Relaxed structures: Ti3Cu on amorphous HfSiO4

The learned potential PET-MAD made the oxide and the electrode by melting and quenching. DFT then relaxed the atoms toward forces of 0.1 eV/Å.

A periodic stack of oxide and electrode (Cu19Hf19O76Si19Ti56), relaxed in r2SCAN:
189
Lattice="10.5 0 0 0 10.5 0 0 0 26.2278" pbc="T T T"
O 2.32 9.221 0.22
Si 10.381 1.723 0.267
O 7.439 7.404 0.41
Hf 9.414 8.451 0.487
O 5.308 9.123 0.862
O 5.961 4.916 1.179
O 3.926 6.613 1.164
O 10.069 6.798 1.228
Hf 5.944 0.842 1.315
O 3.373 3.924 1.322
Si 6.643 8.4 1.44
O 7.633 9.717 1.469
O 3.769 0.865 1.587
Si 4.359 5.154 1.641
Hf 1.769 10.427 1.785
O 10.466 1.547 1.862
O 10.311 9.542 1.879
O 8.829 4.625 1.979
O 7.695 1.686 2.344
O 5.475 2.499 2.447
Hf 7.159 3.727 2.476
Si 9.765 5.843 2.505
Hf 3.543 2.482 2.743
O 6.556 7.714 2.897
O 2.399 8.939 2.877
Hf 9.046 0.345 3.028
O 4.315 5.038 3.309
O 0.529 5.363 3.384
O 1.98 1.123 3.52
O 8.95 6.771 3.604
Si 7.753 7.772 4.051
O 8.253 9.284 4.135
O 7.032 4.601 4.193
Si 2.626 8.49 4.397
O 3.875 7.424 4.458
O 9.649 1.191 4.653
O 3.939 1.991 4.696
Si 3.966 5.836 4.671
Si 2.762 0.931 4.99
O 1.322 7.747 4.996
O 3.087 9.846 5.205
Hf 0.7 5.887 5.312
O 7.113 7.045 5.398
O 2.658 5.275 5.459
Si 6.735 5.431 5.547
O 5.109 5.434 5.777
O 10.233 3.955 5.908
O 1.829 1.382 6.253
Hf 10.34 1.956 6.307
O 9.601 6.162 6.585
O 7.49 4.67 6.758
Si 9.165 4.522 7.194
Cu 9.113 10.12 7.276
Ti 3.477 5.462 7.487
Ti 6.849 8.142 7.877
Cu 0.884 9.291 7.875
Ti 10.004 7.097 8.245
Ti 2.285 1.38 8.301
Cu 7.087 0.307 8.445
Cu 4.797 0.862 8.543
O 0.476 2.195 8.517
Ti 3.756 8.925 8.62
Cu 1.921 7.067 8.741
Ti 8.895 2.059 8.846
Ti 1.252 4.055 9.029
Ti 6.721 4.409 8.95
Ti 4.051 3.615 9.304
Cu 9.33 4.846 9.436
Ti 5.061 6.577 9.504
Ti 8.946 9.237 9.526
Ti 7.71 6.847 10.086
Ti 6.11 9.211 10.19
Ti 1.148 9.188 10.261
Ti 6.182 1.916 10.407
Ti 0.541 1.44 10.545
Ti 3.392 0.408 10.608
Ti 2.751 5.699 10.678
Ti 10.407 6.576 11.063
Ti 8.292 3.355 11.161
Ti 2.598 3.124 11.315
Ti 3.546 8.286 11.283
Ti 8.378 0.554 11.373
Cu 0.26 4.045 11.474
Ti 5.409 4.543 11.545
Cu 6.035 7.234 12.049
Cu 4.571 2.009 12.317
Ti 8.591 8.403 12.363
Ti 8.077 5.657 12.642
Cu 1.466 7.797 12.556
Cu 9.694 2.008 12.87
Ti 5.736 9.849 12.887
Ti 0.265 10.127 12.964
Ti 2.986 10.203 13.207
Ti 1.491 5.317 13.385
Ti 6.995 2.711 13.452
Ti 1.653 2.302 13.63
Cu 3.721 4.048 13.601
Ti 4.103 7.134 13.653
Cu 9.771 4.189 13.751
Cu 5.854 5.335 14.001
Ti 8.025 10.485 14.15
Ti 9.743 6.936 14.548
Ti 6.969 7.643 14.597
Ti 4.638 1.412 14.671
Ti 1.75 8.305 14.981
Ti 9.73 2.063 15.448
Ti 2.817 5.858 15.549
Ti 4.706 9.325 15.483
Ti 2.197 0.403 15.649
Ti 7.936 4.448 15.617
Ti 9.968 9.532 15.664
Ti 4.97 3.816 15.839
Ti 6.97 1.884 16.226
Ti 2.393 3.086 16.158
Ti 0.231 4.703 16.155
Ti 5.394 6.562 16.688
Cu 0.684 7.162 16.938
Ti 7.222 9.306 16.877
Ti 8.279 6.528 17.099
Cu 3.118 8.036 17.108
Cu 9.097 0.611 17.443
Ti 4.425 1.278 17.416
Cu 0.749 1.8 17.485
Ti 2.898 5.344 17.816
Ti 6.362 4.184 17.928
Ti 8.9 3.19 18.027
Cu 9.517 8.698 17.97
Ti 1.336 9.76 18.034
O 6.548 6.137 18.474
Si 7.051 7.816 18.965
O 7.186 9.566 19.06
O 4.525 0.399 19.313
O 2.804 5.942 19.821
O 5.796 4.06 19.941
Hf 4.906 6.033 19.973
O 5.633 7.924 19.962
O 1.955 10.272 20.028
O 8.381 3.119 20.108
O 10.167 8.905 20.113
O 8.085 7.194 20.199
Si 3.326 0.567 20.387
O 0.153 6.418 20.615
Hf 6.11 10.009 20.62
Si 6.802 3.049 20.683
Si 9.536 7.558 20.734
O 6.658 1.424 20.825
O 1.279 4.138 20.946
Si 1.583 5.69 20.884
O 3.135 2.042 20.968
O 0.362 1.602 21.317
Hf 0.353 10.125 21.564
O 4.123 10.219 21.674
Hf 8.989 2.069 21.844
O 4.711 5.843 21.925
O 6.857 9.032 22.245
Hf 1.807 2.797 22.264
O 7.055 3.392 22.265
O 2.032 6.229 22.361
O 9.373 7.939 22.39
O 1.371 8.874 22.907
Si 3.945 0.295 23.228
Si 7.897 8.272 23.176
O 2.42 0.929 23.298
O 10.129 3.187 23.251
O 5.063 1.39 23.484
O 2.836 3.897 23.528
O 8.014 1.414 23.649
Hf 3.828 5.575 23.608
O 10.371 0.273 23.669
Hf 0.823 7.066 23.784
O 7.581 6.861 23.861
Hf 6.384 2.701 24.115
Si 8.917 0.292 24.363
O 3.762 9.629 24.356
O 5.434 4.44 24.494
O 10.259 5.523 24.456
O 8.239 9.303 24.46
Si 9.662 4.033 24.58
Hf 1.625 10.001 24.645
O 2.531 6.897 24.781
O 8.022 4.14 24.85
O 5.111 6.896 24.872
O 0.168 8.472 25.203
Hf 6.745 5.815 25.293
O 9.197 0.693 25.924
O 10.22 3.192 25.877
O 6.29 1.769 25.964
Hf 3.841 7.998 25.99
O 1.275 0.99 26.058

A periodic stack of oxide and electrode (Cu19Hf19O76Si19Ti56), relaxed in r2SCAN:
189
Lattice="10.5 0 0 0 10.5 0 0 0 25.8905" pbc="T T T"
O 3.808 5.293 0.19
O 1.895 7.455 0.162
O 8.796 0.858 0.31
O 1.386 4.227 0.282
O 5.156 0.756 0.383
O 2.6 10.416 0.393
O 7.484 8.697 0.793
O 3.483 2.672 0.874
Si 2.847 4.222 0.919
Hf 5.686 9.359 0.989
Hf 1.284 9.201 1.116
Hf 8.672 7.255 1.374
O 9.79 2.955 1.544
Si 9.565 1.36 1.631
O 6.034 3.787 1.802
O 9.673 5.413 1.84
O 0.433 0.547 1.938
O 7.078 6.267 2.048
Hf 5.164 2.09 2.07
O 6.351 0.36 2.518
O 2.838 4.529 2.509
O 10.137 8.265 2.496
O 4.643 8.554 2.492
Si 6.593 4.947 2.824
O 8.73 1.199 3.023
O 2.367 9.759 3.086
Hf 9.744 4.095 3.347
Si 7.548 0.207 3.614
O 7.812 4.237 3.606
Si 3.667 8.928 3.674
O 8.063 9.163 3.737
O 1.237 2.801 3.792
Si 2.077 4.248 3.892
O 5.435 5.35 3.916
Hf 1.205 0.703 3.985
O 4.772 2.22 3.964
Si 9.604 8.64 4.041
O 0.849 5.284 4.105
O 3.03 7.67 4.504
O 10.384 9.94 4.587
O 4.39 9.844 4.819
O 7.128 0.808 5.024
O 9.673 7.373 5.011
O 3.165 4.453 5.063
Si 4.674 5.001 5.281
O 9.66 4.07 5.466
O 2.216 0.508 5.641
Hf 5.713 1.91 5.794
Si 3.15 7.346 6.088
O 5.453 3.928 6.192
Hf 10.405 5.863 6.159
O 4.545 6.423 6.2
Si 3.535 10.272 6.158
O 1.897 6.537 6.66
O 3.288 8.803 6.906
O 4.447 0.819 6.973
Ti 8.909 3.123 6.977
Cu 9.271 0.46 7.775
Cu 8.35 5.503 7.849
Ti 5.962 6.573 7.933
Ti 6.33 3.743 8.096
Ti 8.462 8.431 8.357
Ti 7.106 1.221 8.531
Cu 0.194 4.383 8.562
Ti 0.546 1.825 8.821
Ti 2.029 6.245 8.765
Cu 0.354 9.509 8.936
Cu 10.075 6.76 9.038
Ti 4.215 1.746 9.059
Ti 2.962 8.873 9.184
Ti 8.707 3.23 9.68
Ti 4.795 4.772 9.929
Cu 4.806 7.422 9.873
Ti 6.718 9.123 9.947
Ti 2.261 3.704 10.129
Ti 7.49 6.118 10.113
Ti 9.097 0.377 10.457
Ti 2.097 0.599 10.747
Ti 6.511 2.011 10.845
Ti 0.923 8.171 10.946
Ti 4.596 10.171 10.984
Ti 0.163 5.351 11.178
Ti 8.837 8.001 11.165
Ti 2.883 6.578 11.344
Ti 0.31 2.409 11.537
Ti 4.072 2.463 11.789
Cu 6.535 4.469 11.838
Cu 8.621 3.426 12.169
Ti 6.14 7.401 12.196
Cu 4.373 4.95 12.446
Ti 6.663 10.23 12.582
Cu 2.048 4.439 12.775
Ti 2.791 9.127 12.766
Ti 0.264 10.139 12.807
Ti 8.535 5.851 13.01
Ti 0.778 6.996 13.458
Ti 9.085 1.122 13.638
Ti 1.917 1.966 13.619
Ti 8.371 8.569 13.715
Ti 6.823 2.605 13.801
Cu 3.468 6.586 13.94
Ti 4.47 0.802 14.012
Ti 10.312 3.932 14.081
Cu 4.016 3.552 14.386
Ti 6.025 5.311 14.434
Ti 4.986 8.591 14.508
Cu 2.123 10.267 14.965
Ti 6.799 0.025 15.327
Cu 0.355 1.428 15.488
Cu 8.156 4.347 15.528
Ti 2.077 4.913 15.479
Ti 9.974 9.329 15.611
Ti 9.992 6.288 15.668
Ti 7.228 7.401 15.945
Ti 2.025 7.917 16.017
Cu 2.777 2.115 16.122
Ti 5.561 2.648 16.146
Ti 8.432 1.897 16.287
Ti 4.428 6.366 16.387
Ti 4.061 10.323 16.672
Ti 0.137 3.568 16.831
Ti 1.213 0.013 17.44
Cu 8.111 9.385 17.37
Ti 6.819 5.027 17.505
Cu 5.562 8.566 17.514
Cu 6.361 0.564 17.721
Ti 4.22 3.987 17.849
Ti 10.446 7.879 17.903
Ti 2.171 5.922 18.061
Ti 2.832 8.425 18.747
Ti 4.82 6.452 18.917
O 0.444 1.363 19.041
O 0.906 9.44 19.205
O 10.357 3.984 19.392
O 4.775 2.793 19.537
O 7.775 4.744 19.48
O 9.763 6.654 19.568
Si 9.266 5.152 19.947
O 2.2 2.736 20.05
Si 0.184 0.209 20.22
Si 0.572 2.722 20.186
Hf 6.001 4.201 20.455
O 9.43 9.65 20.516
Si 3.649 2.269 20.575
Hf 0.504 7.908 20.652
O 5.087 5.899 20.87
O 2.562 8.463 20.907
O 3.713 0.748 21.05
O 10.115 1.68 21.132
O 1.306 6.07 21.505
Hf 3.347 6.68 21.534
O 1.185 0.014 21.562
O 9.394 5.101 21.574
O 4.072 3.285 21.82
O 0.841 3.488 21.937
O 6.957 0.264 21.968
O 7.307 7.771 22.118
Hf 8.453 9.389 22.215
O 6.831 4.148 22.304
Si 0.343 5.01 22.308
Hf 3.128 9.851 22.334
O 4.643 8.222 22.534
O 10.096 8.129 22.63
Hf 0.698 1.601 23.025
Si 6.114 7.896 23.194
Si 3.641 3.716 23.348
O 3.444 5.332 23.271
Si 6.3 0.342 23.429
O 9.43 0.29 23.515
O 2.302 7.781 23.485
O 4.687 0.463 23.573
O 2.103 0.32 23.784
O 2.451 2.738 23.886
O 0.298 5.368 23.874
O 6.674 9.293 23.989
Hf 6.495 4.555 24.124
O 5.93 6.537 24.086
O 7.192 1.439 24.281
O 4.883 3.331 24.328
Hf 0.415 7.589 24.41
O 9.945 2.474 24.465
Si 8.784 1.307 24.645
Hf 3.536 6.917 24.957
Hf 3.489 1.227 25.174
O 8.041 4.193 25.202
O 9.461 6.606 25.544
O 4.614 8.389 25.545
O 10.488 9.133 25.557
Hf 9.933 4.537 25.822

A periodic stack of oxide and electrode (Cu19Hf19O76Si19Ti56), relaxed in r2SCAN:
189
Lattice="10.5 0 0 0 10.5 0 0 0 25.5529" pbc="T T T"
Hf 7.75 2.873 0.027
O 5.283 9.424 -0.002
O 3.304 5.5 0.28
Hf 10.106 6.249 0.367
Hf 0.767 2.784 0.478
O 1.079 7.541 0.508
Si 1.944 8.891 0.657
O 7.775 9.74 0.74
O 9.408 2.273 1.122
O 8.762 7.19 1.313
O 5.449 7.104 1.375
Si 4.907 8.634 1.351
O 3.303 8.544 1.509
O 1.146 9.989 1.56
O 0.275 4.775 1.722
Hf 4.26 5.659 1.928
O 1.956 2.375 1.966
O 7.064 2.726 2.078
Hf 8.033 8.646 2.449
O 4.313 3.466 2.452
O 5.693 9.286 2.623
O 4.085 0.966 2.923
Si 3.168 2.28 2.968
Si 5.88 3.319 3.001
O 6.123 4.953 3.072
Si 0.549 9.96 3.084
O 9.831 8.93 3.182
Hf 8.729 1.796 3.343
O 8.727 5.001 3.276
Si 10.337 4.96 3.279
O 3.13 6.077 3.425
O 7.579 0.207 3.545
O 10.445 0.908 3.463
O 7.332 7.262 3.758
Hf 5.532 0.213 4.02
Si 7.408 5.699 3.961
O 0.571 6.243 3.951
O 0.248 3.614 4.102
O 1.783 9.643 4.105
O 5.862 2.406 4.323
O 2.651 2.559 4.485
Si 2.059 6.185 4.634
O 4.29 9.607 5.148
O 8.453 2.404 5.194
Si 1.426 3.36 5.237
Si 2.735 9.139 5.288
O 7.248 5.055 5.4
O 2.054 4.843 5.547
O 2.444 7.518 5.497
Hf 6.717 3.22 6.271
O 0.822 2.581 6.522
O 2.378 9.686 6.781
O 5.442 1.535 6.931
Ti 9.289 1.919 6.936
O 5.05 4.238 6.864
Cu 8.206 5.753 7.262
Cu 9.866 7.659 7.424
Ti 4.386 10.289 7.704
Hf 3.992 2.833 7.946
Ti 1.912 8.023 7.958
Ti 8.246 9.521 7.971
Ti 1.706 0.535 8.173
Ti 5.822 5.2 8.367
Cu 6.499 7.657 8.378
Ti 6.754 1.265 8.5
Cu 0.215 5.724 8.511
Ti 0.495 3.261 8.652
Cu 2.624 5.09 8.94
Ti 8.272 3.706 8.983
Cu 9.612 0.923 9.105
Ti 8.708 6.873 9.459
Ti 4.135 7.043 9.595
Ti 0.12 9.112 9.727
Ti 5.776 9.455 9.917
Ti 3.965 1.12 10.105
Ti 2.819 9.227 10.152
Ti 1.512 6.801 10.427
Ti 5.235 3.648 10.46
Cu 1.163 1.047 10.566
Ti 2.243 3.391 10.644
Ti 8.307 9.651 10.716
Cu 6.818 1.609 10.92
Ti 6.343 6.66 10.933
Ti 10.188 4.944 11.102
Ti 9.417 2.212 11.231
Cu 7.644 4.504 11.332
Ti 3.555 5.509 11.876
Cu 9.654 7.633 11.866
Ti 4.223 8.09 12.385
Cu 10.39 10.333 12.36
Ti 2.629 0.127 12.486
Ti 5.31 0.272 12.48
Cu 6.92 8.583 12.527
Cu 7.823 0.378 12.745
Ti 3.775 2.756 12.743
Cu 0.878 2.206 12.981
Cu 5.731 5.12 13.002
Ti 1.395 7.926 13.104
Ti 6.731 2.854 13.184
Cu 9.239 3.938 13.257
Ti 1.478 4.727 13.4
Ti 7.992 6.375 13.368
Ti 9.236 8.943 14.296
Ti 9.1 1.363 14.42
Ti 1.207 10.409 14.7
Ti 3.064 6.496 14.76
Ti 5.637 7.113 14.766
Ti 10.292 6.305 14.93
Ti 6.69 9.758 14.881
Ti 4.262 1.137 15.015
Ti 4.59 4.002 15.005
Ti 3.589 9.056 15.054
Ti 7.553 4.562 15.354
Ti 2.245 2.57 15.487
Ti 10.328 3.576 15.458
Ti 6.674 1.956 15.821
Ti 7.914 7.214 16.121
Ti 1.192 8.08 16.423
Cu 0.135 0.927 16.526
Ti 1.895 5.171 16.817
Cu 5.037 5.534 16.788
Ti 8.486 10.293 16.797
Ti 5.375 10.209 17.124
Cu 8.758 2.534 17.175
Ti 2.689 0.122 17.29
Ti 4.258 2.559 17.274
Ti 3.772 7.602 17.399
Ti 9.517 5.091 17.495
Ti 0.882 2.765 17.892
Ti 6.821 4.184 17.962
O 1.211 4.586 18.65
Si 0.862 6.834 18.706
O 0.487 8.494 18.728
O 5.939 9.438 18.972
O 9.773 6.303 19.09
O 8.502 9.358 19.075
Si 4.144 9.835 19.421
O 2.456 10.418 19.458
O 3.838 8.143 19.613
O 6.493 4.629 19.832
Si 7.141 8.822 19.828
Si 9.983 9.193 19.79
O 1.484 2.372 19.923
O 0.005 0.153 20.199
Hf 8.316 5.482 20.222
O 7.2 7.244 20.179
Si 1.464 0.806 20.35
O 1.507 6.607 20.305
Hf 1.45 4.366 20.644
O 3.364 4.858 20.58
O 4.436 10.389 20.994
O 9.771 8.304 21.134
Hf 5.134 4.236 21.233
Hf 3.424 7.087 21.265
O 6.894 9.297 21.379
O 7.897 1.074 21.451
O 5.653 2.42 21.545
O 8.399 3.763 21.482
O 10.315 5.303 21.641
O 5.132 6.166 21.898
O 1.878 0.784 22.007
O 10.251 2.089 21.984
O 2.033 8.565 21.998
Hf 6.053 0.618 22.105
Si 8.66 2.285 22.056
Hf 0.499 7.208 22.229
Hf 6.497 7.575 22.419
O 1.841 3.377 22.54
O 7.688 5.939 22.458
O 4.553 8.408 22.703
O 2.245 6.128 22.78
Si 1.078 1.985 22.874
Hf 3.215 9.843 23.037
O 4.406 3.912 23.314
Hf 9.03 4.828 23.284
O 4.325 1.096 23.52
O 8.455 2.714 23.668
O 9.962 6.635 23.881
O 6.88 0.312 23.967
Hf 2.633 4.715 24.146
O 7.12 8.199 24.153
Si 4.435 2.551 24.298
O 0.776 1.609 24.388
O 0.667 4.417 24.777
O 2.353 9.481 24.758
Si 6.844 9.568 24.989
O 3.026 2.853 25.073
O 5.79 2.711 25.177
O 8.421 4.709 25.287

A periodic stack of oxide and electrode (Cu19Hf19O76Si19Ti56), relaxed in r2SCAN:
189
Lattice="10.5 0 0 0 10.5 0 0 0 25.9694" pbc="T T T"
Hf 3.739 5.223 0.069
O 3.298 10.386 0.297
O 8.851 1.912 0.402
Hf 4.58 1.791 0.488
O 9.711 6.956 0.528
Si 10.438 2.09 0.649
O 6.289 2.76 0.725
O 0.654 0.64 0.77
O 7.072 7.817 0.86
O 8.368 4.381 1.095
O 1.629 4.83 1.111
Si 7.802 2.882 1.176
O 9.304 9.447 1.326
Hf 0.933 6.625 1.561
O 1.407 8.895 1.708
Si 2.973 9.61 1.695
O 3.284 2.329 1.917
Hf 8.242 6.213 1.862
O 4.106 8.496 1.924
Si 0.156 10.056 1.876
O 5.616 0.535 1.997
O 0.25 2.732 2.134
O 3.971 5.158 2.076
Hf 2.263 3.734 2.637
O 7.894 2.064 2.696
O 2.787 0.061 3.01
O 9.963 6.074 2.959
Si 6.506 1.217 3.151
O 7.005 5.147 3.172
Hf 5.613 8.572 3.219
O 2.132 6.421 3.319
O 10.462 0.197 3.355
O 7.64 7.734 3.41
Si 3.678 5.853 3.56
O 7.037 10.345 3.935
Hf 9.951 2.132 3.974
O 4.831 6.894 3.972
O 5.839 2.152 4.248
O 0.939 3.65 4.302
O 3.41 4.43 4.362
O 8.9 3.832 4.545
O 4.624 9.619 4.539
Si 3.295 0.014 4.553
Si 7.517 4.744 4.594
Si 8.358 7.71 4.875
Hf 10.478 5.373 5.034
O 9.915 8.104 5.056
O 8.298 6.102 5.314
O 3.465 1.431 5.428
O 2.154 9.822 5.504
O 8.81 0.582 5.612
O 0.521 1.621 5.642
Si 7.363 10.317 5.57
O 6.655 4.209 5.842
O 7.454 8.702 5.803
Hf 0.16 9.954 5.83
Hf 2.186 3.296 6.113
Hf 5.446 2.516 6.206
O 1.51 5.319 6.304
O 6.224 0.5 6.474
O 4.047 3.786 7.077
Ti 2.834 0.451 7.307
Ti 9.934 2.077 7.404
Ti 8.213 4.466 7.36
Ti 0.426 4.76 7.897
Cu 6.299 6.545 8.068
Ti 1.841 8.194 8.292
Ti 5.557 0.221 8.436
Ti 3.84 5.407 8.414
Cu 0.522 10.362 8.393
Cu 7.368 2.162 8.547
Cu 9.532 8.438 8.54
Cu 1.547 2.263 8.683
Cu 4.45 8.317 8.715
Ti 4.007 2.641 8.831
Cu 7.059 8.606 9.226
Ti 8.508 6.295 9.565
Cu 0.634 6.415 9.624
Ti 6.576 4.135 9.653
Ti 9.346 3.646 9.822
Ti 2.856 10.059 9.937
Ti 8.417 0.059 10.021
Ti 1.809 4.21 10.432
Ti 5.676 6.892 10.461
Ti 0.412 1.259 10.597
Ti 2.903 7.134 10.646
Ti 0.348 8.762 10.721
Cu 5.761 1.697 10.783
Ti 4.352 4.549 10.943
Ti 5.207 9.62 11.244
Ti 3.137 1.902 11.484
Ti 10.109 5.716 11.823
Ti 8.216 8.017 11.825
Ti 8.144 2.38 11.879
Ti 7.513 5.218 11.946
Ti 9.625 0.006 12.548
Cu 7.109 0.109 12.481
Ti 0.392 3.053 12.633
Ti 1.898 10.438 12.569
Ti 1.956 5.877 12.906
Ti 4.75 6.135 12.979
Cu 4.76 0.669 13.236
Cu 3.146 3.716 13.159
Cu 0.494 8.188 13.178
Ti 3.342 8.369 13.198
Ti 5.734 3.287 13.26
Ti 6.123 8.549 13.759
Ti 9.282 6.78 14.326
Cu 6.793 5.911 14.402
Ti 8.461 3.865 14.457
Cu 9.667 1.509 14.56
Ti 2.019 1.826 14.553
Cu 0.532 4.635 14.674
Ti 8.566 9.306 14.845
Ti 7.069 1.361 14.858
Cu 4.403 2.249 15.215
Ti 0.9 9.829 15.323
Ti 3.823 10.014 15.354
Ti 3.124 4.518 15.518
Ti 1.545 6.944 15.495
Ti 4.434 7.258 15.566
Ti 5.946 4.245 16.134
Cu 6.4 9.612 16.234
Ti 0.248 2.882 16.483
Ti 7.211 7.216 16.453
Ti 8.946 0.379 16.747
Ti 9.382 5.298 16.664
Ti 9.939 7.959 16.892
Ti 2.592 0.876 17.115
Ti 8.029 2.871 17.121
Ti 5.482 1.325 17.219
Cu 1.486 5.135 17.331
Ti 2.3 8.539 17.366
Ti 3.993 6.031 17.624
Ti 3.668 3.312 18.003
Ti 4.641 9.123 17.956
O 0.298 8.47 19.009
O 8.375 9.839 19.277
O 6.3 1.145 19.379
O 4.311 2.885 19.822
O 5.727 9.157 20.041
Si 9.781 9.439 19.998
Si 6.978 10.295 20.056
O 0.756 5.932 20.347
Si 5.718 2.349 20.421
Si 0.698 7.5 20.387
O 1.616 3.229 20.738
O 6.976 3.327 20.716
O 0.011 10.494 20.925
O 9.636 8.046 20.973
O 1.678 8.339 21.301
O 7.429 0.145 21.542
Si 5.572 8.337 21.527
O 4.64 7.001 21.567
O 7.079 7.859 21.746
O 5.162 1.728 21.827
Hf 3.104 2.525 21.796
Hf 0.685 4.584 21.884
O 3.796 4.406 22.012
O 9.087 5.493 22.144
Hf 7.683 3.965 22.439
Si 4.637 5.652 22.537
O 5.139 9.45 22.626
Hf 0.995 9.851 22.616
O 2.689 0.438 22.744
Hf 8.642 7.316 22.703
O 9.819 3.284 22.851
O 6.165 5.218 22.871
O 1.763 3.117 23.237
O 1.201 6.05 23.22
Hf 6.633 0.712 23.333
O 7.34 2.487 23.615
O 0.158 0.86 23.677
Si 0.377 2.436 23.798
O 9.881 8.562 23.772
O 3.745 6.171 23.877
O 2.251 8.525 23.858
Si 2.241 6.903 24.084
Hf 3.896 9.775 24.238
O 7.532 7.282 24.473
O 5.003 0.903 24.587
O 7.627 10.095 24.63
O 5.064 8.372 25.059
O 0.46 2.909 25.353
O 3.874 3.419 25.485
Si 6.198 7.33 25.502
Hf 8.74 8.76 25.514
O 2.204 6.759 25.713
O 5.608 5.894 25.869

A periodic stack of oxide and electrode (Cu19Hf19O76Si19Ti56), relaxed in r2SCAN:
189
Lattice="10.5 0 0 0 10.5 0 0 0 26.5161" pbc="T T T"
O 0.837 9.809 0.038
O 9.641 2.703 0.209
O 6.259 4.643 0.262
O 3.604 8.333 0.329
Si 4.986 3.741 0.662
O 3.589 4.684 0.884
O 8.712 0.033 1.152
O 6.89 7.266 1.303
Hf 0.18 6.671 1.409
O 2.293 6.628 1.64
Hf 7.13 9.231 1.573
Si 1.125 9.923 1.666
O 5.306 9.873 1.707
O 8.908 5.673 1.778
Si 3.979 8.923 1.832
Hf 9.333 1.838 1.912
O 5.092 2.803 1.961
O 0.96 4.601 2.115
Si 2.521 5.088 2.115
O 0.206 8.644 2.148
O 2.623 9.707 2.23
O 0.594 0.804 2.323
O 7.559 2.34 2.66
O 4.443 7.778 2.881
O 6.31 4.694 3.081
Si 6.189 3.073 3.151
Hf 7.265 6.349 3.221
O 8.097 8.511 3.254
O 3.187 4.791 3.538
O 0.164 6.659 3.533
O 10.089 2.669 3.674
Hf 10.157 4.694 3.864
Hf 9.88 8.399 4.205
O 5.66 2.617 4.596
O 8.473 5.446 4.625
Hf 0.863 1.372 4.75
O 0.327 9.981 4.735
O 6.345 7.004 4.9
Hf 4.434 7.717 4.887
Si 2.59 5.141 5.042
O 3.817 9.592 4.97
O 2.728 1.843 5.168
O 1.084 4.583 5.167
O 2.775 6.717 5.267
Hf 4.335 2.487 6.049
O 9.178 7.726 5.963
O 3.578 4.423 6.096
Ti 7.693 6.407 6.344
O 0.128 1.81 6.454
Si 3.97 9.831 6.577
O 4.944 0.634 6.819
O 4.81 8.431 6.852
O 2.592 9.854 7.382
Ti 9.82 7.87 7.78
Ti 3.731 5.288 7.945
Cu 6.192 5.027 8.024
Si 0.137 2.22 8.077
Cu 8.299 2.322 8.423
Ti 5.255 7.532 8.514
Ti 5.926 0.953 8.577
Ti 9.917 4.904 8.744
Cu 4.723 3.151 8.791
Cu 1.601 6.445 8.866
Cu 7.907 6.418 8.912
Ti 2.08 9.278 9.104
Ti 2.139 3.513 9.164
Ti 7.583 8.854 9.445
Ti 9.764 10.303 9.482
Cu 3.656 1.234 9.733
Cu 1.3 1.14 9.918
Ti 6.908 3.738 10.093
Ti 10.029 7.548 10.252
Cu 7.669 1.056 10.358
Ti 9.827 2.824 10.482
Ti 5.145 9.464 10.507
Ti 3.206 7.459 10.667
Ti 4.083 4.845 10.76
Ti 1.041 5.107 11.028
Ti 6.252 6.868 11
Ti 8.775 5.226 11.388
Ti 5.34 1.635 11.562
Ti 2.351 2.748 11.776
Cu 0.981 8.735 11.809
Ti 2.834 0.005 11.877
Ti 7.517 9.95 12.138
Ti 10.251 0.516 12.155
Ti 7.854 2.536 12.579
Ti 6.07 4.547 12.635
Ti 9.03 7.984 12.914
Ti 10.398 3.401 13.096
Ti 4.018 6.457 13.062
Ti 5.116 9.491 13.228
Ti 0.701 6.525 13.281
Cu 6.607 7.139 13.418
Cu 2.732 8.475 13.435
Cu 2.425 4.516 13.581
Ti 4.218 2.455 13.847
Cu 1.393 1.427 13.875
Ti 8.712 5.404 14.102
Ti 8.828 0.523 14.503
Cu 6.285 0.853 14.452
Ti 0.519 9.316 14.544
Ti 6.751 3.421 15.018
Ti 3.142 10.444 15.105
Ti 7.513 8.811 15.186
Cu 9.239 2.944 15.31
Ti 4.749 7.823 15.419
Cu 6.616 5.944 15.5
Ti 0.727 4.655 15.599
Ti 4.192 4.896 15.551
Ti 2.19 6.937 15.565
Cu 2.443 2.753 15.676
Ti 9.875 7.199 15.837
Ti 0.388 1.072 16.323
Ti 4.957 2.31 16.391
Ti 5.423 10.029 16.64
Cu 8.744 4.921 16.696
Ti 7.728 1.433 16.842
Ti 1.696 8.958 16.988
Ti 9.4 9.619 17.148
Ti 6.885 7.418 17.368
Cu 0.091 3.276 17.54
Ti 5.946 4.478 17.744
Ti 2.415 1.191 17.863
Ti 4.037 6.656 17.874
Ti 2.97 4.066 18.025
Ti 0.972 6.17 17.978
Ti 4.857 1.76 18.643
O 9.303 9.633 19.204
O 7.397 7.615 19.277
O 7.024 4.541 19.6
Hf 10.109 0.946 19.803
O 4.168 7.233 19.76
O 1.61 1.207 19.859
O 8.903 2.514 20.121
O 2.341 3.883 20.145
O 0.971 6.458 20.12
Si 8.383 8.631 20.096
Si 2.775 2.321 20.235
Hf 5.946 6.287 20.19
Hf 2.897 5.799 20.446
Si 8.231 3.928 20.538
O 4.392 1.932 20.551
O 9.357 5.078 20.693
O 9.347 7.73 21.016
O 7.47 9.654 20.955
Si 10.196 6.37 21.153
O 4.57 5.567 21.746
O 10.249 0.19 21.782
O 6.448 7.402 21.773
O 4.966 9.641 21.837
O 7.526 3.859 22.012
Si 6.442 8.975 22.017
O 2.554 2.095 22.078
Hf 4.553 0.957 22.301
O 6.381 1.52 22.543
O 0.185 6.276 22.692
O 2.632 4.538 22.884
Si 6.7 2.995 23.09
Si 1.895 3.107 23.2
Si 4.214 4.93 23.204
O 0.3 3.234 23.294
O 5.204 3.639 23.341
Si 0.105 10.314 23.296
O 7.048 9.25 23.498
O 1.686 10.257 23.661
O 10.027 8.853 24.003
O 4.09 0.843 24.238
O 7.599 2.915 24.423
O 9.798 0.756 24.47
O 4.132 5.725 24.602
Hf 0.093 6.87 24.564
O 2.347 2.727 24.724
O 4.807 8.799 24.727
Hf 9.483 3.146 24.817
O 2.014 7.741 24.763
Si 6.393 8.569 24.81
O 6.84 7.026 25.023
O 9.198 5.18 25.115
Hf 2.972 9.608 25.098
Si 3.506 1.824 25.408
Hf 9.418 9.742 25.829
O 4.653 2.786 25.941
Hf 3.009 6.538 26.042
O 7.279 9.358 25.997
O 1.086 5.875 26.089
O 9.523 7.61 26.305
O 2.983 0.684 26.393
Hf 7.707 5.939 26.4
